Relaxed structures from a DFT study of gaseous GeH2Br2; name: dibromogermane

They can include metastable forms and fragments. An ion may have rearranged or come apart. Learned potentials proposed many of the starting structures.

The neutral form of GeH2Br2 (2 Br, 1 Ge and 2 H atoms, singlet), relaxed in ωB97X-D3(BJ):
5
pbc="F F F"
Ge 0.049 -0.116 -0.164
H 0.409 -1.592 -0.046
H 0.079 0.438 -1.584
Br 1.513 1.085 1.111
Br -2.05 0.184 0.684

The cation of GeH2Br2 (2 Br, 1 Ge and 2 H atoms, charge +1, doublet), relaxed in ωB97X-D3(BJ):
5
pbc="F F F"
Ge -0.141 0.424 -0.067
H -1.564 0.621 -0.538
H 0.848 1.537 0.196
Br 0.872 -1.362 -1.169
Br -0.016 -1.22 1.578

The anion of GeH2Br2 (2 Br, 1 Ge and 2 H atoms, charge -1, doublet), relaxed in ωB97X-D3(BJ):
5
pbc="F F F"
Ge -0.043 0.09 0.149
H 0.36 -1.405 0.05
H 0 0.655 -1.296
Br 2.255 0.957 0.864
Br -2.572 -0.296 0.233
